Relaxed surfaces of AcN3Zr2 (P-3m1)

Miller indices refer to the conventional cell with roughly a = 3.4 Å, c = 8.8 Å. A slab's termination, or an adsorbate's site, needn't be the most stable one. Unless it was free, the lattice is the bulk crystal's, which may come from another functional.

A (01-11) slab (10 Ac, 30 N and 20 Zr atoms), relaxed in r2SCAN:
60
Lattice="6.7157 0 0 -1.6789 9.2688 0 0 0 29.6058" pbc="T T F"
Ac 0 1.433 6.741
N 1.561 2.517 8.142
N 5.154 2.515 8.142
Zr 3.359 3.619 8.85
Zr -0.003 3.789 9.008
N 1.705 5.189 9.475
N 5.008 5.192 9.468
Zr 3.362 6.599 10.037
Zr -0.008 6.67 10.074
Ac 1.666 0.84 10.263
Ac 5.046 0.807 10.252
N 5.04 8.012 10.442
N 1.673 8.05 10.356
N 3.357 2.969 10.84
N -0.001 2.993 10.929
Zr 1.694 4.371 11.618
Zr 5.021 4.371 11.618
N 0.001 5.989 12.092
N 3.354 5.982 12.079
Zr 1.679 7.626 12.609
Zr 5.035 7.633 12.616
N 0.002 8.979 13.069
N 3.355 8.982 13.063
Ac 3.358 1.787 13.332
Ac -0.002 1.797 13.35
N 1.681 3.901 13.8
N 5.034 3.896 13.813
Zr 0.001 5.309 14.293
Zr 3.358 5.307 14.292
N 1.679 6.916 14.798
N 5.036 6.915 14.808
Zr -0.001 8.522 15.313
Zr 3.357 8.524 15.314
N -0.002 0.661 15.806
N 3.36 0.666 15.793
Ac 1.681 2.764 16.255
Ac 5.036 2.775 16.274
N 3.361 4.849 16.543
N -0.002 4.851 16.536
Zr 1.681 6.198 16.99
Zr 5.037 6.204 16.996
N -0.001 7.842 17.514
N 3.361 7.849 17.527
Zr -0.015 0.191 17.988
Zr 3.374 0.191 17.988
N 1.679 1.569 18.677
N 5.037 1.593 18.765
N 1.676 5.819 19.164
Ac 0.013 3.721 19.343
N 5.043 5.78 19.25
Ac 3.348 3.754 19.354
Zr 0.008 7.161 19.531
Zr 3.354 7.231 19.569
N 1.707 8.638 20.138
N 5.01 8.641 20.131
Zr 1.682 0.773 20.598
Zr 5.036 0.943 20.756
N 0.118 2.045 21.463
N 3.24 2.046 21.464
Ac 1.679 3.128 22.864

A (01-12) slab (5 Ac, 15 N and 10 Zr atoms), relaxed in r2SCAN:
30
Lattice="3.3578 0 0 0 10.5489 0 0 0 26.0237" pbc="T T F"
N 1.679 2.253 7.973
Ac 0 10.48 7.954
Zr 0 3.608 8.246
N 1.679 5.334 8.322
N 1.679 8.353 8.374
Zr 0 6.914 8.465
N 0 3.704 10.35
Ac 1.679 1.535 10.553
Zr 1.679 5.195 10.6
N 0 6.869 10.593
Zr 1.679 8.594 10.65
N 0 10.008 10.762
N 1.679 5.366 12.799
Ac 0 3.207 13.012
Zr 0 6.837 12.96
N 1.679 8.481 13.012
Zr 0 10.125 13.063
N 1.679 1.047 13.225
N 0 6.954 15.262
Zr 1.679 1.218 15.423
Zr 1.679 8.368 15.373
N 0 10.093 15.431
Ac 1.679 4.878 15.47
N 0 2.709 15.674
N 1.679 8.609 17.65
Zr 0 10.048 17.559
N 1.679 1.079 17.702
Zr 0 2.805 17.778
N 1.679 4.16 18.051
Ac 0 6.482 18.069

A (0001) slab (4 Ac, 12 N and 8 Zr atoms), relaxed in r2SCAN:
24
Lattice="3.3578 0 0 0 5.816 0 0 0 33.4017" pbc="T T F"
Ac 0 0.197 8.158
N 1.679 4.939 9.75
N 0 1.871 9.925
Zr 0 3.861 10.868
Zr 1.679 1.035 11.028
N 1.679 2.94 12.291
N 0 5.788 12.304
Zr 1.679 4.83 13.636
Zr 0 1.943 13.671
N 1.679 0.977 14.768
N 0 3.881 14.767
Ac 0 0 16.698
Ac 1.679 2.908 16.704
N 0 1.931 18.634
N 1.679 4.843 18.635
Zr 1.679 0.965 19.73
Zr 0 3.894 19.766
N 1.679 2.936 21.097
N 0 5.784 21.11
Zr 0 1.873 22.374
Zr 1.679 4.863 22.534
N 1.679 1.037 23.477
N 0 3.785 23.651
Ac 1.679 2.711 25.244

A (01-13) slab (10 Ac, 30 N and 20 Zr atoms), relaxed in r2SCAN:
60
Lattice="6.7157 0 0 -1.6789 12.392 0 0 0 26.1263" pbc="T T F"
Ac 5.038 11.664 7.612
N -0.069 10.211 8.666
N 3.426 10.211 8.667
Zr 5.036 8.71 9.038
Zr 1.68 8.954 8.957
N 0.017 7.286 9.136
N 3.338 7.288 9.136
N 0.002 4.216 9.387
N 3.354 4.216 9.369
Zr 5.039 5.588 9.39
Zr 1.679 5.68 9.372
Ac 5.025 2.019 9.705
Ac 1.678 2.058 9.677
N 5.037 12.339 10.411
N 1.68 12.369 10.617
Zr 0.018 10.97 10.747
Zr 3.341 10.962 10.752
N 5.038 9.24 11.085
N 1.679 9.258 11.066
N 1.679 6.11 11.406
N 5.037 6.105 11.42
Zr 0.013 7.623 11.428
Zr 3.345 7.622 11.428
Ac 0.001 4.045 12.015
Ac 3.355 4.04 12.009
N 1.68 2.004 12.517
N 5.034 2.004 12.51
Zr -0.001 0.559 12.729
Zr 3.356 0.589 12.737
N 0 11.314 13.063
N 3.358 11.314 13.063
Zr 5.039 9.647 13.389
Zr 1.68 9.677 13.398
N -0.001 8.232 13.609
N 3.361 8.232 13.616
Ac 1.678 6.191 14.111
Ac 5.04 6.196 14.117
Zr 1.666 2.613 14.698
Zr 5.049 2.614 14.698
N 0 4.126 14.72
N 3.357 4.131 14.706
N 3.357 0.996 15.042
N 0 0.978 15.06
Zr -0.018 11.658 15.379
Zr 3.375 11.666 15.375
N 5.036 10.259 15.509
N 1.679 10.289 15.715
Ac 0.001 8.178 16.45
Ac 3.37 8.217 16.421
Zr 3.356 4.649 16.736
N 1.677 6.02 16.74
Zr 0 4.556 16.755
N 5.04 6.02 16.757
N 1.662 2.95 16.99
N 5.057 2.948 16.99
Zr 3.358 1.526 17.089
Zr -0.001 1.282 17.169
N 1.748 0.025 17.46
N 4.969 0.025 17.46
Ac 1.678 10.964 18.514
